Relaxed structures from a DFT study of interstitial N at the 30° Shockley partial in Si (Fd-3m)

They can include metastable forms and reference structures, such as a clean host or a free molecule. Learned potentials proposed many of the starting structures, and made any amorphous part.

The defect in the perfect supercell (NSi576, charge -1), relaxed in r2SCAN:
577
Lattice="20.0042 -18.8602 0 20.0042 18.8602 0 0 0 15.3993" pbc="T T T"
Si 22.219 -15.716 -0.001
Si 22.225 -13.357 -0.002
Si 15.561 -13.33 0.001
Si 24.447 -12.575 -0.001
Si 11.109 -10.193 -0.001
Si 17.786 -10.2 -0.001
Si 24.45 -10.216 -0.001
Si 26.678 -7.074 -0.001
Si 35.565 -3.992 0.01
Si 4.437 -3.144 -0.001
Si 4.436 -0.787 -0.002
Si 39.995 -0.001 0.002
Si 33.344 0.104 0.032
Si 33.328 2.439 0.017
Si 8.885 3.136 -0.001
Si 35.565 3.18 0.002
Si 11.11 6.271 0
Si 17.786 6.269 -0.001
Si 31.113 6.315 0.001
Si 11.109 8.624 -0.001
Si 17.785 8.622 0.001
Si 13.336 9.399 0.004
Si 13.332 11.748 0.002
Si 15.563 12.522 0.005
Si 22.218 14.93 0
Si 18.889 -15.711 1.923
Si 18.892 -13.352 1.922
Si 25.559 -13.36 1.923
Si 14.446 -12.553 1.926
Si 21.114 -12.57 1.923
Si 14.447 -10.199 1.925
Si 21.117 -10.212 1.923
Si 27.785 -10.22 1.923
Si 9.998 -9.414 1.924
Si 16.672 -9.419 1.924
Si 23.34 -9.429 1.924
Si 9.997 -7.059 1.923
Si 16.673 -7.064 1.923
Si 23.343 -7.072 1.923
Si 30.011 -7.079 1.922
Si 12.223 -6.279 1.923
Si 18.898 -6.283 1.923
Si 25.566 -6.288 1.923
Si 32.234 -6.296 1.921
Si 5.55 -3.927 1.924
Si 12.224 -3.923 1.923
Si 18.901 -3.927 1.923
Si 25.573 -3.929 1.923
Si 32.236 -3.936 1.926
Si 7.772 -3.138 1.922
Si 14.449 -3.142 1.923
Si 21.125 -3.145 1.922
Si 27.797 -3.147 1.92
Si 34.455 -3.143 1.91
Si 1.105 -0.783 1.925
Si 7.773 -0.783 1.923
Si 14.449 -0.786 1.923
Si 21.127 -0.79 1.921
Si 27.802 -0.786 1.921
Si 34.452 -0.775 1.916
Si 3.328 0 1.925
Si 9.998 -0.002 1.923
Si 16.674 -0.005 1.923
Si 23.349 -0.002 1.922
Si 30.03 -0.01 1.908
Si 36.672 0.008 1.927
Si 3.328 2.358 1.923
Si 9.999 2.354 1.923
Si 16.674 2.351 1.923
Si 23.346 2.356 1.921
Si 30.015 2.356 1.918
Si 36.67 2.368 1.921
Si 5.551 3.143 1.923
Si 12.223 3.135 1.924
Si 18.898 3.133 1.923
Si 25.569 3.143 1.921
Si 32.219 3.194 1.935
Si 12.224 5.49 1.924
Si 18.897 5.489 1.924
Si 25.564 5.501 1.921
Si 32.22 5.541 1.934
Si 7.778 6.283 1.923
Si 14.449 6.269 1.926
Si 21.117 6.282 1.922
Si 27.785 6.292 1.922
Si 14.45 8.622 1.928
Si 21.114 8.64 1.923
Si 27.782 8.65 1.922
Si 10.004 9.423 1.922
Si 16.675 9.402 1.929
Si 23.336 9.43 1.922
Si 16.671 11.754 1.926
Si 23.332 11.788 1.922
Si 18.884 12.574 1.919
Si 25.554 12.576 1.922
Si 18.88 14.938 1.916
Si 21.106 15.717 1.924
Si 19.999 -16.5 3.848
Si 22.222 -15.715 3.849
Si 15.556 -13.351 3.847
Si 22.225 -13.358 3.848
Si 17.78 -12.568 3.848
Si 24.448 -12.573 3.848
Si 17.782 -10.21 3.848
Si 24.452 -10.216 3.848
Si 13.334 -9.416 3.849
Si 20.006 -9.427 3.848
Si 26.675 -9.431 3.848
Si 13.335 -7.061 3.848
Si 20.009 -7.07 3.848
Si 26.678 -7.073 3.848
Si 8.883 -6.271 3.844
Si 15.56 -6.281 3.848
Si 22.232 -6.286 3.848
Si 28.902 -6.289 3.848
Si 8.884 -3.918 3.846
Si 15.562 -3.926 3.848
Si 22.237 -3.929 3.848
Si 28.905 -3.93 3.849
Si 35.555 -3.923 3.846
Si 4.437 -3.142 3.849
Si 11.11 -3.139 3.847
Si 17.787 -3.144 3.847
Si 24.46 -3.145 3.849
Si 11.111 -0.784 3.848
Si 17.788 -0.789 3.847
Si 24.463 -0.787 3.847
Si 31.127 -0.786 3.847
Si 6.662 0.002 3.849
Si 13.336 -0.003 3.848
Si 20.014 -0.009 3.846
Si 26.687 -0.002 3.847
Si 20.013 2.345 3.844
Si 6.664 2.358 3.848
Si 13.337 2.352 3.848
Si 26.68 2.357 3.846
Si 33.338 2.365 3.84
Si 8.887 3.141 3.848
Si 15.562 3.133 3.848
Si 22.233 3.139 3.846
Si 28.903 3.142 3.844
Si 35.561 3.151 3.848
Si 8.89 5.498 3.848
Si 15.562 5.488 3.85
Si 22.231 5.497 3.846
Si 28.897 5.504 3.846
Si 11.114 6.282 3.848
Si 17.786 6.271 3.85
Si 24.451 6.287 3.845
Si 11.115 8.639 3.848
Si 24.448 8.645 3.845
Si 13.339 9.423 3.848
Si 20.003 9.428 3.847
Si 26.669 9.435 3.846
Si 13.338 11.782 3.848
Si 19.997 11.788 3.845
Si 26.668 11.793 3.846
Si 15.559 12.573 3.84
Si 22.22 12.574 3.847
Si 22.218 14.933 3.849
Si 17.775 15.719 3.849
Si 19.998 -18.858 3.851
Si 11.107 -10.193 3.852
Si 31.129 -3.147 3.852
Si 4.44 -0.784 3.85
Si 37.779 -0.781 3.853
Si 33.349 0 3.85
Si 31.111 6.313 3.855
Si 17.785 8.627 3.852
Si 18.888 -15.714 5.774
Si 18.891 -13.355 5.773
Si 25.56 -13.359 5.773
Si 14.446 -12.563 5.771
Si 21.114 -12.571 5.773
Si 14.446 -10.206 5.771
Si 21.117 -10.214 5.772
Si 27.786 -10.217 5.773
Si 9.99 -9.399 5.765
Si 16.67 -9.424 5.772
Si 23.34 -9.429 5.773
Si 16.672 -7.067 5.772
Si 23.345 -7.072 5.773
Si 30.012 -7.074 5.774
Si 9.994 -7.049 5.768
Si 12.221 -6.276 5.771
Si 18.896 -6.285 5.772
Si 25.568 -6.287 5.774
Si 32.235 -6.289 5.775
Si 5.55 -3.926 5.773
Si 12.223 -3.922 5.772
Si 18.9 -3.928 5.773
Si 25.573 -3.929 5.775
Si 32.235 -3.929 5.783
Si 7.773 -3.138 5.773
Si 14.449 -3.141 5.772
Si 21.124 -3.146 5.774
Si 27.797 -3.145 5.777
Si 34.457 -3.143 5.785
Si 1.103 -0.784 5.778
Si 7.774 -0.782 5.774
Si 14.45 -0.787 5.772
Si 21.126 -0.79 5.772
Si 27.797 -0.786 5.775
Si 34.447 -0.78 5.787
Si 3.326 0.001 5.775
Si 9.999 0 5.773
Si 16.675 -0.007 5.772
Si 23.349 -0.003 5.773
Si 30.021 -0.002 5.779
Si 36.671 0.002 5.782
Si 16.676 2.347 5.771
Si 3.329 2.358 5.774
Si 10 2.356 5.773
Si 23.344 2.355 5.771
Si 30.012 2.358 5.772
Si 36.669 2.362 5.775
Si 5.552 3.144 5.773
Si 12.224 3.139 5.772
Si 18.902 3.125 5.768
Si 25.565 3.143 5.77
Si 32.233 3.149 5.768
Si 12.226 5.495 5.772
Si 18.903 5.476 5.765
Si 25.561 5.502 5.77
Si 32.227 5.512 5.769
Si 7.779 6.285 5.773
Si 14.45 6.278 5.771
Si 21.119 6.282 5.77
Si 27.782 6.291 5.769
Si 14.449 8.635 5.772
Si 21.117 8.641 5.77
Si 27.78 8.65 5.77
Si 10.005 9.427 5.773
Si 16.671 9.424 5.77
Si 23.338 9.43 5.77
Si 16.665 11.788 5.769
Si 23.334 11.788 5.771
Si 18.887 12.574 5.773
Si 25.555 12.577 5.771
Si 18.881 14.934 5.779
Si 21.106 15.718 5.776
Si 19.998 -16.5 7.701
Si 22.221 -15.716 7.699
Si 22.225 -13.358 7.698
Si 15.556 -13.349 7.696
Si 17.78 -12.567 7.697
Si 24.448 -12.573 7.697
Si 11.103 -10.178 7.681
Si 17.782 -10.209 7.697
Si 24.452 -10.215 7.697
Si 13.334 -9.413 7.692
Si 20.006 -9.426 7.697
Si 26.675 -9.431 7.698
Si 13.335 -7.059 7.695
Si 20.009 -7.069 7.697
Si 26.68 -7.073 7.699
Si 8.884 -6.275 7.697
Si 15.56 -6.279 7.696
Si 22.232 -6.286 7.697
Si 28.903 -6.288 7.701
Si 8.885 -3.921 7.698
Si 15.562 -3.924 7.697
Si 22.238 -3.929 7.699
Si 28.909 -3.928 7.705
Si 35.547 -3.918 7.731
Si 4.436 -3.143 7.699
Si 11.11 -3.14 7.697
Si 17.787 -3.143 7.697
Si 24.462 -3.144 7.701
Si 31.134 -3.145 7.716
Si 4.437 -0.785 7.701
Si 11.111 -0.785 7.697
Si 17.788 -0.788 7.697
Si 24.463 -0.786 7.699
Si 31.13 -0.784 7.711
Si 37.775 -0.782 7.713
Si 6.66 0.001 7.699
Si 13.336 -0.004 7.697
Si 20.013 -0.006 7.697
Si 26.686 0 7.701
Si 33.355 -0.003 7.728
Si 39.999 0.001 7.704
Si 20.012 2.349 7.696
Si 6.663 2.357 7.698
Si 13.336 2.35 7.696
Si 26.677 2.359 7.694
Si 33.338 2.366 7.696
Si 8.887 3.141 7.697
Si 15.561 3.131 7.694
Si 22.233 3.14 7.696
Si 28.897 3.147 7.695
Si 35.56 3.153 7.7
Si 8.89 5.498 7.697
Si 15.563 5.485 7.692
Si 22.23 5.497 7.696
Si 28.894 5.508 7.693
Si 11.113 6.281 7.697
Si 17.791 6.256 7.683
Si 24.451 6.287 7.696
Si 31.102 6.335 7.67
Si 11.115 8.638 7.697
Si 17.794 8.605 7.674
Si 24.448 8.645 7.696
Si 13.339 9.421 7.696
Si 20.005 9.424 7.694
Si 26.669 9.434 7.695
Si 13.339 11.78 7.7
Si 20.001 11.785 7.696
Si 26.667 11.792 7.696
Si 15.559 12.573 7.698
Si 22.223 12.572 7.696
Si 22.218 14.931 7.7
Si 17.77 15.717 7.708
Si 18.887 -15.71 9.625
Si 18.892 -13.352 9.623
Si 25.558 -13.361 9.622
Si 21.114 -12.569 9.622
Si 14.445 -12.546 9.615
Si 14.448 -10.194 9.617
Si 21.118 -10.212 9.622
Si 27.784 -10.221 9.622
Si 9.997 -9.414 9.618
Si 16.673 -9.415 9.62
Si 23.34 -9.428 9.622
Si 9.997 -7.06 9.621
Si 16.674 -7.061 9.621
Si 23.344 -7.071 9.622
Si 30.012 -7.079 9.626
Si 12.223 -6.279 9.621
Si 18.898 -6.281 9.622
Si 25.567 -6.286 9.623
Si 32.235 -6.297 9.628
Si 5.549 -3.928 9.623
Si 12.224 -3.923 9.622
Si 18.901 -3.926 9.622
Si 25.578 -3.927 9.626
Si 32.243 -3.937 9.644
Si 7.772 -3.14 9.623
Si 14.448 -3.142 9.622
Si 21.125 -3.144 9.623
Si 27.803 -3.143 9.633
Si 1.097 -0.787 9.631
Si 7.772 -0.785 9.623
Si 14.45 -0.786 9.622
Si 21.126 -0.788 9.623
Si 27.803 -0.782 9.626
Si 3.321 -0.002 9.626
Si 9.997 -0.003 9.622
Si 16.674 -0.005 9.622
Si 23.349 -0.001 9.623
Si 30.031 -0.003 9.646
Si 36.663 0.009 9.638
Si 3.327 2.356 9.624
Si 9.998 2.352 9.621
Si 16.674 2.351 9.621
Si 23.346 2.357 9.622
Si 30.011 2.365 9.619
Si 36.668 2.369 9.628
Si 5.55 3.141 9.623
Si 12.223 3.132 9.62
Si 18.898 3.133 9.62
Si 25.568 3.144 9.622
Si 32.197 3.245 9.563
Si 12.223 5.486 9.619
Si 18.898 5.488 9.618
Si 25.564 5.502 9.621
Si 32.209 5.577 9.588
Si 7.777 6.282 9.622
Si 14.448 6.264 9.617
Si 21.118 6.282 9.62
Si 27.785 6.293 9.62
Si 14.45 8.615 9.614
Si 21.115 8.639 9.62
Si 27.782 8.651 9.62
Si 10.003 9.422 9.623
Si 16.686 9.366 9.593
Si 23.336 9.429 9.621
Si 16.692 11.703 9.574
Si 23.333 11.787 9.622
Si 18.887 12.566 9.62
Si 25.555 12.575 9.622
Si 18.877 14.932 9.637
Si 21.102 15.713 9.625
Si 34.46 -3.147 9.687
Si 34.444 -0.768 9.683
Si 19.993 -16.505 11.55
Si 22.216 -15.72 11.547
Si 22.224 -13.359 11.547
Si 15.565 -13.32 11.541
Si 24.446 -12.575 11.546
Si 17.789 -12.546 11.545
Si 11.109 -10.194 11.544
Si 17.788 -10.195 11.545
Si 24.451 -10.216 11.546
Si 13.335 -9.417 11.545
Si 20.012 -9.417 11.547
Si 26.673 -9.433 11.546
Si 13.336 -7.062 11.546
Si 20.012 -7.063 11.547
Si 26.68 -7.072 11.546
Si 8.885 -6.278 11.546
Si 15.561 -6.28 11.547
Si 22.236 -6.282 11.547
Si 28.902 -6.286 11.549
Si 35.602 -4.121 11.513
Si 8.885 -3.923 11.547
Si 15.562 -3.925 11.547
Si 22.24 -3.926 11.548
Si 4.435 -3.145 11.548
Si 11.11 -3.141 11.547
Si 17.787 -3.143 11.547
Si 24.464 -3.141 11.549
Si 4.435 -0.788 11.549
Si 11.111 -0.786 11.547
Si 17.788 -0.787 11.547
Si 24.464 -0.784 11.548
Si 6.658 -0.003 11.548
Si 13.336 -0.004 11.547
Si 20.012 -0.004 11.547
Si 33.313 0.227 11.499
Si 6.66 2.353 11.548
Si 13.336 2.352 11.547
Si 20.011 2.352 11.546
Si 26.682 2.36 11.546
Si 33.3 2.532 11.476
Si 8.884 3.133 11.546
Si 15.561 3.134 11.546
Si 22.233 3.141 11.546
Si 28.903 3.152 11.546
Si 35.561 3.193 11.54
Si 8.883 5.487 11.546
Si 15.56 5.488 11.546
Si 22.23 5.498 11.546
Si 28.897 5.51 11.544
Si 11.108 6.265 11.544
Si 17.786 6.269 11.545
Si 24.452 6.287 11.546
Si 31.113 6.314 11.541
Si 11.106 8.616 11.544
Si 17.785 8.623 11.542
Si 24.448 8.645 11.546
Si 13.332 9.389 11.539
Si 20.003 9.423 11.545
Si 26.67 9.434 11.546
Si 13.333 11.734 11.541
Si 19.998 11.781 11.546
Si 26.668 11.791 11.547
Si 15.589 12.426 11.492
Si 22.219 12.571 11.547
Si 22.217 14.929 11.55
Si 28.937 -3.918 11.553
Si 31.174 -3.146 11.587
Si 31.175 -0.767 11.571
Si 37.747 -0.788 11.573
Si 26.688 0.001 11.55
Si 39.978 -0.011 11.554
Si 17.75 15.698 11.566
N 34.173 -1.962 12.943
Si 34.42 -3.515 13.414
Si 34.423 -0.414 13.42
Si 18.91 -15.666 13.47
Si 25.547 -13.375 13.472
Si 18.91 -13.32 13.471
Si 14.448 -12.553 13.471
Si 21.128 -12.55 13.472
Si 27.76 -10.253 13.472
Si 14.448 -10.199 13.472
Si 21.127 -10.198 13.472
Si 9.998 -9.415 13.471
Si 16.673 -9.418 13.472
Si 23.348 -9.42 13.472
Si 29.959 -7.155 13.469
Si 9.998 -7.06 13.472
Si 16.674 -7.063 13.472
Si 23.35 -7.065 13.472
Si 32.171 -6.43 13.472
Si 12.223 -6.279 13.472
Si 18.898 -6.281 13.472
Si 25.573 -6.282 13.472
Si 32.181 -4.116 13.493
Si 5.55 -3.928 13.473
Si 12.224 -3.924 13.472
Si 18.9 -3.926 13.472
Si 25.581 -3.925 13.473
Si 7.772 -3.141 13.472
Si 14.448 -3.142 13.472
Si 21.125 -3.143 13.473
Si 27.806 -3.142 13.472
Si 1.095 -0.79 13.475
Si 7.773 -0.785 13.473
Si 14.449 -0.786 13.472
Si 21.126 -0.787 13.472
Si 27.806 -0.782 13.474
Si 3.318 -0.006 13.474
Si 9.998 -0.003 13.472
Si 16.674 -0.004 13.472
Si 23.349 -0.001 13.473
Si 30.029 0.009 13.473
Si 36.702 0.11 13.492
Si 3.321 2.351 13.473
Si 9.998 2.353 13.472
Si 16.674 2.351 13.472
Si 23.346 2.357 13.471
Si 30.017 2.369 13.471
Si 36.699 2.443 13.471
Si 5.543 3.132 13.472
Si 12.223 3.134 13.472
Si 18.898 3.134 13.471
Si 25.568 3.144 13.471
Si 32.226 3.193 13.466
Si 12.223 5.489 13.472
Si 18.897 5.489 13.471
Si 25.564 5.502 13.471
Si 32.222 5.539 13.474
Si 7.762 6.259 13.472
Si 14.448 6.27 13.472
Si 21.118 6.282 13.471
Si 27.786 6.292 13.471
Si 14.447 8.624 13.472
Si 21.114 8.64 13.471
Si 27.782 8.65 13.471
Si 9.972 9.368 13.471
Si 16.676 9.398 13.474
Si 23.336 9.429 13.471
Si 16.673 11.746 13.469
Si 23.332 11.787 13.472
Si 18.885 12.563 13.472
Si 25.555 12.575 13.472
Si 18.882 14.922 13.477
Si 21.103 15.712 13.476
Si 19.996 -16.498 15.394
Si 17.786 -12.554 15.398
Si 13.335 -9.417 15.397
Si 20.01 -9.42 15.397
Si 26.673 -9.435 15.398
Si 13.336 -7.062 15.397
Si 20.011 -7.065 15.397
Si 8.885 -6.279 15.397
Si 15.561 -6.28 15.397
Si 22.235 -6.283 15.397
Si 28.901 -6.294 15.395
Si 8.886 -3.923 15.397
Si 15.562 -3.925 15.397
Si 22.239 -3.927 15.397
Si 28.919 -3.928 15.397
Si 31.15 -3.161 15.387
Si 11.11 -3.141 15.397
Si 17.787 -3.143 15.397
Si 24.463 -3.143 15.397
Si 11.111 -0.785 15.397
Si 17.788 -0.787 15.397
Si 24.464 -0.785 15.397
Si 31.158 -0.787 15.382
Si 37.771 -0.775 15.396
Si 6.659 -0.001 15.397
Si 13.336 -0.003 15.397
Si 20.012 -0.004 15.397
Si 26.687 0 15.396
Si 6.66 2.354 15.397
Si 13.336 2.352 15.397
Si 20.011 2.352 15.397
Si 26.682 2.359 15.396
Si 15.561 3.134 15.397
Si 22.233 3.141 15.396
Si 28.903 3.15 15.396
Si 8.885 5.49 15.398
Si 15.56 5.489 15.398
Si 22.23 5.498 15.396
Si 28.897 5.509 15.397
Si 24.452 6.287 15.396
Si 24.448 8.645 15.396
Si 20.002 9.424 15.397
Si 26.67 9.434 15.396
Si 19.998 11.782 15.397
Si 26.668 11.791 15.397
Si 22.22 12.572 15.397
Si 17.761 15.717 15.391
